Relaxed point defects in PdSn2 (Cmce)

Each is one defect in a periodic cell, named by the atoms that it adds and removes. Nearby atoms may have rearranged, and its site needn't be the most stable one. Unless it was free, the lattice is the bulk crystal's, which may come from another functional.

One interstitial H atom (HPd12Sn24), relaxed in r2SCAN with the lattice free:
37
Lattice="0 6.5259 -6.4989 -6.143 3.3457 6.5816 0.0001 6.6914 13.1632" pbc="T T T"
Sn 0 5.513 -4.279
Sn 0 7.591 -2.18
Sn -3.098 8.204 -1.581
Sn -0.001 4.381 -1.006
Pd -1.448 6.575 0.046
Pd -4.702 9.856 0.091
Sn 0 2.289 1.111
Sn 0 8.768 1.098
Sn -3.098 4.945 1.673
Sn -3.064 8.229 1.698
Sn 0 5.558 2.272
Pd -1.45 3.312 3.295
Pd -4.704 6.627 3.319
Pd -1.441 9.868 3.355
Sn 0 7.637 4.371
Sn -3.034 4.975 4.945
Sn -3.08 8.267 4.976
Sn -3.045 11.55 5.001
Sn 0 4.335 5.48
Sn -0.001 10.953 5.586
Pd -1.442 6.639 6.582
Pd -4.695 9.92 6.628
Pd -1.442 13.202 6.673
Sn -0.001 8.888 7.669
Sn -3.11 4.994 8.227
Sn -3.045 8.291 8.255
Sn -3.08 11.574 8.28
Sn -0.001 5.341 8.56
Pd -4.693 6.657 9.877
H -0.003 6.657 9.877
Pd -1.44 9.973 9.901
Pd -4.704 13.214 9.936
Sn -0.001 7.974 11.195
Sn -3.11 8.321 11.527
Sn -3.064 11.612 11.557
Pd -4.702 9.985 13.164
Sn -3.034 8.34 14.809
